Relaxed structures from a DFT study of ZnEt2 adsorbed on fluorinated monoclinic HfO2(001), with 7.6 bridging F per nm²

They can include metastable forms and reference structures, such as a clean host or a free molecule. Learned potentials proposed many of the starting structures, and made any amorphous part.

A slab (C4F16H10Hf32O56Zn), relaxed in r2SCAN+rVV10 with the first 28 atoms held:
119
Lattice="10.179 0 0 0 10.3684 0 0 0 34" pbc="T T F"
F 4.031 1.17 5
F 9.121 1.17 5
F 4.032 6.354 5
F 9.121 6.354 5
O 4.256 3.743 5.235
O 9.346 3.743 5.235
O 4.256 8.927 5.235
O 9.346 8.927 5.235
F 1.398 0.967 5.609
F 6.487 0.967 5.609
F 1.398 6.151 5.609
F 6.488 6.151 5.609
Hf 3.034 4.912 6.149
Hf 8.123 4.912 6.149
Hf 3.034 10.096 6.149
Hf 8.123 10.096 6.149
Hf 0.001 2.387 6.374
Hf 5.09 2.387 6.374
Hf 0.001 7.572 6.374
Hf 5.09 7.572 6.374
O 1.676 3.53 6.748
O 6.765 3.53 6.748
O 1.676 8.714 6.748
O 6.765 8.714 6.748
O 3.606 1.24 7.465
O 8.695 1.24 7.466
O 3.606 6.424 7.466
O 8.695 6.424 7.465
O 4.038 3.888 7.766
O 9.127 3.889 7.767
O 4.035 9.073 7.777
O 9.128 9.073 7.772
O 0.853 1.599 8.266
O 5.94 1.597 8.267
O 0.85 6.787 8.263
O 5.943 6.782 8.261
Hf 2.462 2.774 8.663
Hf 7.55 2.773 8.661
Hf 2.455 7.963 8.671
Hf 7.549 7.959 8.666
Hf 4.71 0.224 9.118
Hf 9.808 0.222 9.118
Hf 4.705 5.411 9.108
Hf 9.792 5.412 9.109
O 1.269 4.222 9.441
O 6.353 4.214 9.448
O 6.365 9.405 9.45
O 1.282 9.409 9.461
O 3.141 1.323 10.06
O 8.232 1.324 10.057
O 3.137 6.511 10.054
O 8.227 6.51 10.054
O 3.613 3.841 10.335
O 8.696 3.847 10.334
O 8.714 9.03 10.349
O 3.622 9.034 10.37
O 0.396 6.139 10.944
O 5.479 6.135 10.947
O 0.395 0.941 10.966
O 5.482 0.941 10.966
Hf 7.132 4.943 11.281
Hf 2.054 4.954 11.27
Hf 2.069 10.14 11.322
Hf 7.146 10.123 11.296
Hf 4.28 2.388 11.735
Hf 9.357 2.388 11.72
Hf 4.303 7.588 11.744
Hf 9.397 7.59 11.733
O 0.802 3.57 12.101
O 5.896 3.565 12.129
O 0.863 8.721 12.119
O 5.948 8.71 12.108
O 7.776 1.283 12.644
O 2.719 6.478 12.637
O 7.816 6.466 12.632
O 2.702 1.308 12.653
O 8.237 3.933 12.912
O 3.144 3.952 12.898
O 8.273 9.129 12.94
O 3.192 9.146 12.992
O 10.097 1.69 13.636
O 5.087 6.802 13.648
O 5.019 1.679 13.679
O 10.167 6.828 13.654
Hf 1.625 2.788 13.946
Hf 6.742 2.773 14.006
Hf 1.683 7.938 14.01
Hf 6.784 7.926 14
Hf 8.815 5.435 14.247
Hf 8.797 0.274 14.305
Hf 3.727 5.429 14.25
Hf 3.742 0.275 14.399
F 5.378 9.314 14.687
F 0.289 9.379 14.713
F 0.301 4.232 14.765
F 5.381 4.216 14.79
O 2.25 1.347 15.133
O 7.49 1.394 15.174
O 2.495 6.569 15.181
O 7.591 6.58 15.183
F 2.768 3.9 15.36
F 7.856 3.953 15.381
F 7.819 9.146 15.402
F 2.686 9.123 15.46
H 5.311 0.855 16.031
H 9.959 1.72 16.412
H 9.706 10.344 16.763
C 4.618 0.647 16.865
Zn 2.613 0.781 17.084
C 9.878 0.966 17.207
H 4.9 8.866 17.168
H 4.782 1.568 17.448
C 5.18 9.811 17.636
H 6.27 9.836 17.703
H 8.967 1.215 17.758
C 0.955 0.933 18.085
H 1.009 1.863 18.662
H 4.782 9.788 18.653
H 0.867 0.132 18.822

A slab (C4F16H10Hf32O56Zn), relaxed in r2SCAN+rVV10 with the first 28 atoms held:
119
Lattice="10.179 0 0 0 10.3684 0 0 0 34" pbc="T T F"
F 4.031 1.17 5
F 9.121 1.17 5
F 4.032 6.354 5
F 9.121 6.354 5
O 4.256 3.743 5.235
O 9.346 3.743 5.235
O 4.256 8.927 5.235
O 9.346 8.927 5.235
F 1.398 0.967 5.609
F 6.487 0.967 5.609
F 1.398 6.151 5.609
F 6.488 6.151 5.609
Hf 3.034 4.912 6.149
Hf 8.123 4.912 6.149
Hf 3.034 10.096 6.149
Hf 8.123 10.096 6.149
Hf 0.001 2.387 6.374
Hf 5.09 2.387 6.374
Hf 0.001 7.572 6.374
Hf 5.09 7.572 6.374
O 1.676 3.53 6.748
O 6.765 3.53 6.748
O 1.676 8.714 6.748
O 6.765 8.714 6.748
O 3.606 1.24 7.465
O 8.695 1.24 7.466
O 3.606 6.424 7.466
O 8.695 6.424 7.465
O 4.035 3.889 7.777
O 9.129 3.889 7.772
O 4.039 9.073 7.766
O 9.127 9.073 7.767
O 0.851 1.602 8.263
O 5.943 1.597 8.261
O 0.852 6.784 8.267
O 5.94 6.782 8.267
Hf 2.455 2.779 8.671
Hf 7.549 2.775 8.666
Hf 2.462 7.958 8.664
Hf 7.55 7.957 8.661
Hf 4.705 0.227 9.108
Hf 9.793 0.228 9.109
Hf 4.71 5.409 9.118
Hf 9.808 5.406 9.118
O 6.365 4.221 9.45
O 1.269 9.406 9.441
O 6.353 9.398 9.448
O 1.282 4.225 9.461
O 3.138 1.327 10.053
O 8.227 1.326 10.054
O 3.141 6.508 10.06
O 8.232 6.508 10.057
O 8.714 3.846 10.35
O 3.613 9.026 10.335
O 8.697 9.032 10.334
O 3.622 3.851 10.37
O 0.396 0.955 10.944
O 5.48 0.951 10.947
O 0.395 6.126 10.966
O 5.483 6.125 10.966
Hf 7.147 4.94 11.296
Hf 2.07 4.957 11.322
Hf 2.055 10.139 11.27
Hf 7.133 10.128 11.281
Hf 4.303 2.405 11.744
Hf 9.398 2.406 11.734
Hf 4.281 7.573 11.735
Hf 9.357 7.572 11.72
O 0.863 3.537 12.119
O 5.948 3.527 12.108
O 5.896 8.749 12.129
O 0.802 8.755 12.101
O 2.719 1.294 12.638
O 7.817 1.282 12.632
O 7.776 6.468 12.645
O 2.702 6.494 12.653
O 8.274 3.945 12.94
O 3.145 9.137 12.898
O 8.238 9.118 12.912
O 3.193 3.963 12.992
O 5.087 1.619 13.648
O 10.097 6.875 13.636
O 10.167 1.645 13.655
O 5.019 6.864 13.679
Hf 1.626 7.973 13.945
Hf 6.784 2.742 14
Hf 1.684 2.754 14.011
Hf 6.742 7.957 14.006
Hf 8.815 0.251 14.247
Hf 3.727 0.246 14.25
Hf 8.798 5.459 14.305
Hf 3.743 5.46 14.4
F 5.378 4.13 14.687
F 0.289 4.195 14.713
F 0.302 9.417 14.764
F 5.382 9.401 14.79
O 2.25 6.532 15.132
O 2.496 1.386 15.182
O 7.592 1.397 15.184
O 7.491 6.579 15.175
F 7.819 3.963 15.403
F 2.769 9.085 15.36
F 7.857 9.137 15.381
F 2.687 3.94 15.461
H 5.312 6.043 16.027
H 9.966 6.925 16.413
H 9.71 5.179 16.754
C 4.62 5.835 16.862
Zn 2.614 5.969 17.083
H 4.904 3.686 17.167
C 9.882 6.167 17.204
H 4.783 6.756 17.444
C 5.184 4.632 17.634
H 6.274 4.659 17.698
H 8.97 6.413 17.754
C 0.957 6.125 18.084
H 4.789 4.611 18.652
H 1.014 7.052 18.665
H 0.864 5.32 18.817

A slab (C4F16H10Hf32O56Zn), relaxed in r2SCAN+rVV10 with the first 28 atoms held:
119
Lattice="10.179 0 0 0 10.3684 0 0 0 34" pbc="T T F"
F 4.031 1.17 5
F 9.121 1.17 5
F 4.032 6.354 5
F 9.121 6.354 5
O 4.256 3.743 5.235
O 9.346 3.743 5.235
O 4.256 8.927 5.235
O 9.346 8.927 5.235
F 1.398 0.967 5.609
F 6.487 0.967 5.609
F 1.398 6.151 5.609
F 6.488 6.151 5.609
Hf 3.034 4.912 6.149
Hf 8.123 4.912 6.149
Hf 3.034 10.096 6.149
Hf 8.123 10.096 6.149
Hf 0.001 2.387 6.374
Hf 5.09 2.387 6.374
Hf 0.001 7.572 6.374
Hf 5.09 7.572 6.374
O 1.676 3.53 6.748
O 6.765 3.53 6.748
O 1.676 8.714 6.748
O 6.765 8.714 6.748
O 3.606 1.24 7.465
O 8.695 1.24 7.466
O 3.606 6.424 7.466
O 8.695 6.424 7.465
O 4.038 3.888 7.766
O 9.127 3.889 7.767
O 4.035 9.073 7.777
O 9.129 9.073 7.772
O 0.853 1.599 8.266
O 5.94 1.597 8.267
O 0.85 6.787 8.263
O 5.943 6.782 8.261
Hf 2.462 2.774 8.663
Hf 7.55 2.773 8.661
Hf 2.455 7.963 8.671
Hf 7.549 7.959 8.666
Hf 4.71 0.224 9.118
Hf 9.808 0.222 9.118
Hf 4.705 5.411 9.108
Hf 9.792 5.412 9.108
O 1.269 4.222 9.441
O 6.353 4.214 9.448
O 6.365 9.406 9.449
O 1.282 9.409 9.461
O 3.141 1.323 10.06
O 8.232 1.324 10.057
O 3.137 6.511 10.054
O 8.226 6.51 10.053
O 3.613 3.841 10.335
O 8.696 3.847 10.334
O 8.714 9.03 10.349
O 3.622 9.034 10.369
O 0.396 6.139 10.944
O 5.479 6.134 10.947
O 0.395 0.942 10.965
O 5.482 0.941 10.966
Hf 7.132 4.943 11.281
Hf 2.054 4.955 11.27
Hf 2.069 10.14 11.322
Hf 7.146 10.124 11.295
Hf 4.28 2.388 11.735
Hf 9.357 2.388 11.72
Hf 4.303 7.588 11.743
Hf 9.397 7.59 11.733
O 0.802 3.571 12.1
O 5.896 3.564 12.129
O 0.862 8.721 12.118
O 5.949 8.71 12.106
O 7.776 1.283 12.644
O 2.718 6.478 12.637
O 7.816 6.466 12.632
O 2.702 1.309 12.653
O 8.238 3.933 12.912
O 3.145 3.952 12.898
O 8.274 9.129 12.94
O 3.193 9.146 12.991
O 10.097 1.69 13.636
O 5.087 6.803 13.648
O 5.018 1.679 13.68
O 10.167 6.828 13.654
Hf 1.625 2.789 13.945
Hf 6.742 2.773 14.006
Hf 1.683 7.938 14.009
Hf 6.784 7.926 13.999
Hf 3.727 5.43 14.25
Hf 8.814 5.435 14.247
Hf 8.797 0.275 14.304
Hf 3.741 0.276 14.399
F 5.378 9.315 14.683
F 0.288 9.379 14.712
F 0.301 4.232 14.764
F 5.381 4.216 14.789
O 2.25 1.349 15.133
O 7.491 1.394 15.174
O 2.496 6.571 15.181
O 7.591 6.58 15.183
F 2.768 3.901 15.36
F 7.856 3.953 15.38
F 7.819 9.147 15.402
F 2.684 9.124 15.458
H 5.314 0.848 16.034
H 9.958 1.72 16.406
H 9.712 10.346 16.768
C 4.618 0.638 16.865
Zn 2.614 0.789 17.084
C 9.88 0.972 17.206
H 4.871 8.85 17.156
H 4.789 1.551 17.457
C 5.167 9.79 17.627
H 6.258 9.799 17.687
H 8.967 1.222 17.755
C 0.957 0.951 18.085
H 4.775 9.768 18.646
H 1.009 1.886 18.651
H 0.87 0.156 18.829

A slab (C4F16H10Hf32O56Zn), relaxed in r2SCAN+rVV10 with the first 28 atoms held:
119
Lattice="10.179 0 0 0 10.3684 0 0 0 34" pbc="T T F"
F 4.031 1.17 5
F 9.121 1.17 5
F 4.032 6.354 5
F 9.121 6.354 5
O 4.256 3.743 5.235
O 9.346 3.743 5.235
O 4.256 8.927 5.235
O 9.346 8.927 5.235
F 1.398 0.967 5.609
F 6.487 0.967 5.609
F 1.398 6.151 5.609
F 6.488 6.151 5.609
Hf 3.034 4.912 6.149
Hf 8.123 4.912 6.149
Hf 3.034 10.096 6.149
Hf 8.123 10.096 6.149
Hf 0.001 2.387 6.374
Hf 5.09 2.387 6.374
Hf 0.001 7.572 6.374
Hf 5.09 7.572 6.374
O 1.676 3.53 6.748
O 6.765 3.53 6.748
O 1.676 8.714 6.748
O 6.765 8.714 6.748
O 3.606 1.24 7.465
O 8.695 1.24 7.466
O 3.606 6.424 7.466
O 8.695 6.424 7.465
O 4.039 3.889 7.773
O 9.125 3.889 7.777
O 4.037 9.073 7.767
O 9.128 9.072 7.766
O 0.855 1.596 8.259
O 5.94 1.602 8.263
O 0.851 6.781 8.267
O 5.942 6.783 8.267
Hf 2.46 2.775 8.666
Hf 7.544 2.779 8.671
Hf 2.461 7.957 8.662
Hf 7.552 7.957 8.663
Hf 4.703 0.227 9.109
Hf 9.795 0.227 9.107
Hf 4.719 5.406 9.119
Hf 9.799 5.408 9.118
O 1.264 9.397 9.448
O 6.359 9.405 9.441
O 1.274 4.219 9.452
O 6.371 4.225 9.461
O 3.138 1.326 10.053
O 8.227 1.326 10.053
O 3.142 6.508 10.058
O 8.23 6.507 10.06
O 3.624 3.846 10.35
O 3.607 9.031 10.335
O 8.703 9.025 10.335
O 8.711 3.85 10.37
O 0.393 0.953 10.943
O 5.485 0.954 10.944
O 0.394 6.126 10.965
O 5.485 6.125 10.966
Hf 2.057 4.939 11.297
Hf 7.159 4.956 11.323
Hf 2.042 10.126 11.281
Hf 7.143 10.137 11.269
Hf 4.307 2.405 11.733
Hf 9.392 2.403 11.743
Hf 4.268 7.571 11.722
Hf 9.371 7.573 11.735
O 0.853 3.533 12.114
O 5.951 3.537 12.118
O 0.808 8.748 12.129
O 5.891 8.753 12.101
O 2.727 1.279 12.632
O 7.807 1.293 12.635
O 2.687 6.465 12.647
O 7.795 6.492 12.655
O 3.182 3.942 12.941
O 3.148 9.115 12.914
O 8.234 9.134 12.897
O 8.28 3.961 12.993
O 0 1.609 13.638
O 5.009 6.872 13.638
O 5.079 1.642 13.652
O 10.114 6.859 13.682
Hf 6.716 7.97 13.947
Hf 1.691 2.74 14
Hf 6.772 2.755 14.01
Hf 1.654 7.959 14.01
Hf 8.814 0.247 14.246
Hf 3.726 0.251 14.247
Hf 3.707 5.457 14.304
Hf 8.834 5.461 14.4
F 0.262 4.088 14.71
F 5.372 4.19 14.712
F 0.292 9.407 14.781
F 5.389 9.414 14.764
O 7.344 6.532 15.135
O 2.506 1.399 15.184
O 7.588 1.391 15.18
O 2.41 6.585 15.178
F 2.713 3.97 15.401
F 2.763 9.142 15.384
F 7.854 9.091 15.358
F 7.766 3.946 15.463
H 0.275 5.862 16.01
H 4.882 6.861 16.448
H 4.636 5.11 16.77
C 9.739 5.929 16.844
H 9.639 8.122 16.949
Zn 7.726 5.9 17.078
C 4.811 6.091 17.229
H 10.088 5.1 17.468
C 10.053 7.285 17.515
H 0.952 7.448 17.604
H 3.906 6.326 17.798
C 6.076 6.047 18.095
H 9.63 7.346 18.521
H 6.139 6.97 18.68
H 5.993 5.236 18.823

A slab (C4F16H10Hf32O56Zn), relaxed in r2SCAN+rVV10 with the first 28 atoms held:
119
Lattice="10.179 0 0 0 10.3684 0 0 0 34" pbc="T T F"
F 4.031 1.17 5
F 9.121 1.17 5
F 4.032 6.354 5
F 9.121 6.354 5
O 4.256 3.743 5.235
O 9.346 3.743 5.235
O 4.256 8.927 5.235
O 9.346 8.927 5.235
F 1.398 0.967 5.609
F 6.487 0.967 5.609
F 1.398 6.151 5.609
F 6.488 6.151 5.609
Hf 3.034 4.912 6.149
Hf 8.123 4.912 6.149
Hf 3.034 10.096 6.149
Hf 8.123 10.096 6.149
Hf 0.001 2.387 6.374
Hf 5.09 2.387 6.374
Hf 0.001 7.572 6.374
Hf 5.09 7.572 6.374
O 1.676 3.53 6.748
O 6.765 3.53 6.748
O 1.676 8.714 6.748
O 6.765 8.714 6.748
O 3.606 1.24 7.465
O 8.695 1.24 7.466
O 3.606 6.424 7.466
O 8.695 6.424 7.465
O 4.038 3.889 7.769
O 9.125 3.888 7.773
O 4.039 9.073 7.769
O 9.125 9.072 7.773
O 0.854 1.594 8.26
O 5.943 1.598 8.263
O 0.853 6.78 8.262
O 5.942 6.783 8.263
Hf 2.46 2.773 8.662
Hf 7.547 2.777 8.669
Hf 2.461 7.956 8.663
Hf 7.547 7.961 8.669
Hf 4.713 0.224 9.114
Hf 9.796 0.227 9.111
Hf 4.711 5.41 9.114
Hf 9.794 5.412 9.113
O 1.267 4.216 9.448
O 1.266 9.398 9.449
O 6.362 4.22 9.455
O 6.364 9.403 9.458
O 3.143 1.325 10.052
O 8.229 1.326 10.059
O 3.141 6.51 10.055
O 8.228 6.511 10.058
O 3.615 3.848 10.34
O 3.616 9.031 10.341
O 8.705 3.849 10.356
O 8.707 9.032 10.358
O 0.398 0.954 10.944
O 5.491 0.954 10.952
O 0.394 6.138 10.952
O 5.489 6.139 10.953
Hf 2.046 4.942 11.282
Hf 7.15 4.955 11.3
Hf 2.046 10.122 11.282
Hf 7.153 10.139 11.304
Hf 4.296 2.4 11.723
Hf 9.38 2.392 11.74
Hf 4.294 7.584 11.73
Hf 9.381 7.582 11.744
O 0.825 3.557 12.121
O 5.912 3.569 12.12
O 0.829 8.733 12.125
O 5.913 8.753 12.125
O 2.71 1.278 12.63
O 2.708 6.462 12.637
O 7.804 6.485 12.648
O 7.801 1.303 12.651
O 3.164 3.929 12.921
O 3.162 9.114 12.922
O 8.249 3.959 12.954
O 8.256 9.143 12.955
O 10.161 1.628 13.632
O 5.051 1.669 13.644
O 10.157 6.815 13.667
O 5.047 6.856 13.65
Hf 1.674 2.755 13.987
Hf 6.743 2.78 14.006
Hf 1.669 7.946 14.01
Hf 6.744 7.972 14.008
Hf 3.72 0.262 14.248
Hf 8.804 0.276 14.336
Hf 3.716 5.449 14.253
Hf 8.793 5.461 14.318
F 0.273 9.332 14.748
F 0.256 4.125 14.755
F 5.371 4.229 14.775
F 5.37 9.417 14.773
O 2.506 1.429 15.18
O 7.472 1.399 15.171
O 2.494 6.605 15.188
O 7.467 6.576 15.164
F 7.844 3.948 15.436
F 2.707 3.991 15.385
F 7.824 9.14 15.424
F 2.73 9.176 15.388
H 0.145 1.075 15.915
H 0.162 5.986 16.197
H 8.909 0.847 17.018
C 9.966 1.123 16.956
H 8.726 5.771 16.992
C 9.796 5.92 17.152
Zn 10.129 3.009 17.408
H 0.587 9.516 17.46
H 9.893 6.919 17.587
H 1.724 0.463 17.695
C 0.673 0.187 17.784
C 0.23 4.819 18.018
H 1.309 4.978 18.11
H 0.401 0.227 18.841
H 10.001 4.894 19.032

The free adsorbate (C4H10Zn), relaxed in r2SCAN+rVV10:
15
C4H10Zn
Zn 0.099 0.407 0.163
C -2.776 0.407 -0.398
C -1.742 0.579 0.721
H -3.8 0.515 -0.027
H -2.644 1.147 -1.19
H -2.709 -0.577 -0.867
H -1.927 -0.154 1.515
H -1.867 1.559 1.195
C 2.601 -1.095 0.096
C 1.941 0.204 -0.382
H 2.082 -1.979 -0.284
H 3.642 -1.169 -0.233
H 2.604 -1.173 1.185
H 2.51 1.066 -0.018
H 1.987 0.265 -1.475
